Relaxed structures from a DFT study of CH3CHO adsorbed on Co(0001)

They can include metastable forms and reference structures, such as a clean host or a free molecule. Learned potentials proposed many of the starting structures, and made any amorphous part.

A slab (C2Co64H4O, net moment 103.7 μB), relaxed in rev-vdW-DF2 with the first 32 atoms held:
71
Lattice="9.913 0 0 -4.9565 8.5849 0 0 0 22.5" pbc="T T F"
Co 0 1.431 6
Co 2.478 1.431 6
Co 4.957 1.431 6
Co 7.435 1.431 6
Co -1.239 3.577 6
Co 1.239 3.577 6
Co 3.717 3.577 6
Co 6.196 3.577 6
Co -2.478 5.723 6
Co 0 5.723 6
Co 2.478 5.723 6
Co 4.957 5.723 6
Co -3.717 7.87 6
Co -1.239 7.87 6
Co 1.239 7.87 6
Co 3.717 7.87 6
Co 1.239 0.715 8.001
Co 3.717 0.715 8.001
Co 6.196 0.715 8.001
Co 8.674 0.715 8.001
Co 0 2.862 8.001
Co 2.478 2.862 8.001
Co 4.957 2.862 8.001
Co 7.435 2.862 8.001
Co -1.239 5.008 8.001
Co 1.239 5.008 8.001
Co 3.717 5.008 8.001
Co 6.196 5.008 8.001
Co -2.478 7.154 8.001
Co 0 7.154 8.001
Co 2.478 7.154 8.001
Co 4.957 7.154 8.001
Co 0.005 1.424 10.037
Co 2.488 1.423 10.034
Co 4.966 1.423 10.037
Co 7.446 1.421 10.039
Co -1.23 3.573 10.033
Co 1.251 3.572 10.025
Co 3.728 3.572 10.035
Co 6.205 3.572 10.034
Co -2.468 5.718 10.03
Co 0.01 5.719 10.032
Co 2.489 5.729 10.045
Co 4.967 5.729 10.048
Co -1.23 7.865 10.029
Co 1.256 7.862 10.042
Co -3.721 7.856 10.051
Co 3.725 7.863 10.082
Co 1.271 0.725 11.965
Co 3.728 0.702 11.976
Co 6.191 0.721 11.968
Co 8.701 0.769 12.023
Co 0.015 2.882 11.964
Co 2.483 2.854 11.971
Co 4.971 2.851 11.978
Co 7.44 2.873 11.971
Co -1.235 5.009 11.972
Co 1.233 4.992 11.964
Co 3.736 4.962 11.96
Co 6.215 5.003 11.969
Co -2.471 7.144 11.966
Co 0.002 7.149 11.97
Co 2.439 7.116 12.052
Co 4.962 7.168 12.103
H 8.493 0.602 13.738
O 3.658 7.085 13.653
C 4.295 8.283 13.726
H 0.894 0.786 14.761
H -3.958 7.59 14.923
C -4.646 8.445 14.873
H 4.704 8.498 15.822

A slab (C2Co64H4O, net moment 103.9 μB), relaxed in rev-vdW-DF2 with the first 32 atoms held:
71
Lattice="9.913 0 0 -4.9565 8.5849 0 0 0 22.5" pbc="T T F"
Co 0 1.431 6
Co 2.478 1.431 6
Co 4.957 1.431 6
Co 7.435 1.431 6
Co -1.239 3.577 6
Co 1.239 3.577 6
Co 3.717 3.577 6
Co 6.196 3.577 6
Co -2.478 5.723 6
Co 0 5.723 6
Co 2.478 5.723 6
Co 4.957 5.723 6
Co -3.717 7.87 6
Co -1.239 7.87 6
Co 1.239 7.87 6
Co 3.717 7.87 6
Co 1.239 0.715 8.001
Co 3.717 0.715 8.001
Co 6.196 0.715 8.001
Co 8.674 0.715 8.001
Co 0 2.862 8.001
Co 2.478 2.862 8.001
Co 4.957 2.862 8.001
Co 7.435 2.862 8.001
Co -1.239 5.008 8.001
Co 1.239 5.008 8.001
Co 3.717 5.008 8.001
Co 6.196 5.008 8.001
Co -2.478 7.154 8.001
Co 0 7.154 8.001
Co 2.478 7.154 8.001
Co 4.957 7.154 8.001
Co 0.009 1.428 10.035
Co 2.486 1.428 10.035
Co 4.966 1.437 10.049
Co 7.444 1.435 10.05
Co -1.239 3.567 10.045
Co 1.248 3.575 10.032
Co 3.735 3.569 10.045
Co -2.484 5.712 10.049
Co 0.01 5.721 10.029
Co 2.484 5.721 10.03
Co 4.978 5.713 10.05
Co -3.71 7.87 10.034
Co -1.23 7.867 10.033
Co 1.247 7.864 10.033
Co 3.724 7.867 10.036
Co 6.205 3.575 10.06
Co 1.246 0.716 11.98
Co 3.718 0.711 11.976
Co 6.203 0.671 11.966
Co 8.687 0.71 11.977
Co 4.909 2.84 12.039
Co 7.495 2.837 12.042
Co 0.015 2.857 11.972
Co 2.477 2.859 11.972
Co -1.199 5.027 11.956
Co 1.246 5.003 11.976
Co 3.687 5.031 11.955
Co -2.473 7.163 11.966
Co 0.001 7.155 11.974
Co 2.487 7.153 11.978
Co 4.961 7.161 11.972
Co 6.201 5.065 12.09
O 6.192 3.483 13.449
C 6.173 4.726 14.05
H -1.609 4.813 14.436
H 5.186 4.966 14.472
C -2.568 5.069 14.919
H -2.568 6.144 15.149
H 7.285 4.508 15.871

A slab (C2Co64H4O, net moment 103.7 μB), relaxed in rev-vdW-DF2 with the first 32 atoms held:
71
Lattice="9.913 0 0 -4.9565 8.5849 0 0 0 22.5" pbc="T T F"
Co 0 1.431 6
Co 2.478 1.431 6
Co 4.957 1.431 6
Co 7.435 1.431 6
Co -1.239 3.577 6
Co 1.239 3.577 6
Co 3.717 3.577 6
Co 6.196 3.577 6
Co -2.478 5.723 6
Co 0 5.723 6
Co 2.478 5.723 6
Co 4.957 5.723 6
Co -3.717 7.87 6
Co -1.239 7.87 6
Co 1.239 7.87 6
Co 3.717 7.87 6
Co 1.239 0.715 8.001
Co 3.717 0.715 8.001
Co 6.196 0.715 8.001
Co 8.674 0.715 8.001
Co 0 2.862 8.001
Co 2.478 2.862 8.001
Co 4.957 2.862 8.001
Co 7.435 2.862 8.001
Co -1.239 5.008 8.001
Co 1.239 5.008 8.001
Co 3.717 5.008 8.001
Co 6.196 5.008 8.001
Co -2.478 7.154 8.001
Co 0 7.154 8.001
Co 2.478 7.154 8.001
Co 4.957 7.154 8.001
Co 0.014 1.425 10.04
Co 4.954 1.418 10.044
Co 7.446 1.429 10.037
Co -1.232 3.57 10.035
Co 1.245 3.571 10.032
Co 3.728 3.571 10.028
Co 6.207 3.573 10.034
Co -2.467 5.724 10.036
Co 0.007 5.715 10.031
Co 2.488 5.72 10.037
Co 4.969 5.716 10.028
Co 1.249 7.869 10.027
Co 3.726 7.869 10.03
Co 2.488 1.414 10.062
Co -3.707 7.866 10.064
Co -1.239 7.871 10.063
Co 1.205 0.734 12.042
Co 6.216 0.713 11.97
Co 8.678 0.71 11.975
Co 0.004 2.865 11.973
Co 2.482 2.895 11.958
Co 4.973 2.868 11.967
Co 7.444 2.862 11.98
Co -1.227 5 11.974
Co 1.248 5.006 11.976
Co 3.727 5.002 11.971
Co 6.199 5.006 11.971
Co -2.468 7.106 12.041
Co 0.042 7.127 11.954
Co 4.924 7.129 11.961
Co 2.483 7.153 11.975
Co 3.79 0.75 12.084
O -2.532 8.537 13.463
C 3.507 0.576 14.045
H 2.511 2.468 14.41
H -0.735 8.441 14.47
C 3.21 1.769 14.904
H 4.137 2.31 15.139
H 2.744 1.441 15.852

A slab (C2Co64H4O, net moment 103.8 μB), relaxed in rev-vdW-DF2 with the first 32 atoms held:
71
Lattice="9.913 0 0 -4.9565 8.5849 0 0 0 22.5" pbc="T T F"
Co 0 1.431 6
Co 2.478 1.431 6
Co 4.957 1.431 6
Co 7.435 1.431 6
Co -1.239 3.577 6
Co 1.239 3.577 6
Co 3.717 3.577 6
Co 6.196 3.577 6
Co -2.478 5.723 6
Co 0 5.723 6
Co 2.478 5.723 6
Co 4.957 5.723 6
Co -3.717 7.87 6
Co -1.239 7.87 6
Co 1.239 7.87 6
Co 3.717 7.87 6
Co 1.239 0.715 8.001
Co 3.717 0.715 8.001
Co 6.196 0.715 8.001
Co 8.674 0.715 8.001
Co 0 2.862 8.001
Co 2.478 2.862 8.001
Co 4.957 2.862 8.001
Co 7.435 2.862 8.001
Co -1.239 5.008 8.001
Co 1.239 5.008 8.001
Co 3.717 5.008 8.001
Co 6.196 5.008 8.001
Co -2.478 7.154 8.001
Co 0 7.154 8.001
Co 2.478 7.154 8.001
Co 4.957 7.154 8.001
Co 0.007 1.431 10.028
Co 7.444 1.43 10.029
Co -1.232 3.575 10.037
Co 1.258 3.566 10.047
Co 6.198 3.569 10.038
Co -2.47 5.719 10.034
Co 0.004 5.718 10.035
Co 2.483 5.716 10.029
Co 4.966 5.718 10.031
Co -3.708 7.863 10.03
Co -1.231 7.87 10.037
Co 1.244 7.862 10.029
Co 3.725 7.866 10.037
Co 2.496 1.433 10.062
Co 4.965 1.427 10.063
Co 3.724 3.561 10.062
Co 1.21 0.69 11.953
Co 3.72 0.669 12.04
Co 6.241 0.689 11.962
Co 8.681 0.714 11.975
Co -0.008 2.86 11.973
Co 5 2.88 12.041
Co 7.443 2.855 11.973
Co -1.24 5.008 11.98
Co 1.232 5.014 11.968
Co 3.723 5.042 11.958
Co 6.202 5.011 11.972
Co -2.478 7.149 11.973
Co 2.482 7.149 11.972
Co 0.008 7.151 11.972
Co 4.962 7.152 11.977
Co 2.418 2.898 12.086
O 3.779 2.096 13.464
C 2.689 2.702 14.048
H 3.669 4.598 14.433
H 1.979 1.972 14.465
C 2.968 3.893 14.915
H 2.035 4.428 15.14
H 3.422 3.565 15.869

A slab (C2Co64H4O, net moment 103.7 μB), relaxed in rev-vdW-DF2 with the first 32 atoms held:
71
Lattice="9.913 0 0 -4.9565 8.5849 0 0 0 22.5" pbc="T T F"
Co 0 1.431 6
Co 2.478 1.431 6
Co 4.957 1.431 6
Co 7.435 1.431 6
Co -1.239 3.577 6
Co 1.239 3.577 6
Co 3.717 3.577 6
Co 6.196 3.577 6
Co -2.478 5.723 6
Co 0 5.723 6
Co 2.478 5.723 6
Co 4.957 5.723 6
Co -3.717 7.87 6
Co -1.239 7.87 6
Co 1.239 7.87 6
Co 3.717 7.87 6
Co 1.239 0.715 8.001
Co 3.717 0.715 8.001
Co 6.196 0.715 8.001
Co 8.674 0.715 8.001
Co 0 2.862 8.001
Co 2.478 2.862 8.001
Co 4.957 2.862 8.001
Co 7.435 2.862 8.001
Co -1.239 5.008 8.001
Co 1.239 5.008 8.001
Co 3.717 5.008 8.001
Co 6.196 5.008 8.001
Co -2.478 7.154 8.001
Co 0 7.154 8.001
Co 2.478 7.154 8.001
Co 4.957 7.154 8.001
Co 0.009 1.435 10.04
Co 2.487 1.427 10.033
Co 4.964 1.426 10.033
Co 7.445 1.434 10.039
Co 1.24 3.568 10.046
Co 3.726 3.577 10.026
Co 6.208 3.571 10.039
Co -0.002 5.713 10.048
Co 2.486 5.722 10.035
Co 4.967 5.723 10.035
Co -3.709 7.864 10.028
Co -1.231 7.866 10.029
Co 1.247 7.866 10.033
Co 3.727 7.868 10.035
Co -1.228 3.572 10.085
Co -2.458 5.711 10.052
Co 1.251 0.71 11.969
Co 3.721 0.707 11.972
Co 6.191 0.704 11.97
Co 8.68 0.701 11.966
Co 2.506 2.853 11.967
Co 4.939 2.852 11.965
Co 7.38 2.851 12.029
Co 1.278 5.034 11.959
Co 3.728 5.007 11.971
Co 6.176 5.021 11.965
Co -2.466 7.154 11.966
Co 0.002 7.16 11.967
Co 2.486 7.164 11.976
Co 4.968 7.162 11.975
Co 0.063 2.838 12.054
Co -1.25 4.996 12.103
H 7.639 2.74 13.74
C -1.874 3.852 13.728
O -0.519 3.905 13.657
H 6.314 4.644 14.762
C -2.505 4.611 14.874
H -2.116 5.637 14.921
H -2.265 4.102 15.824
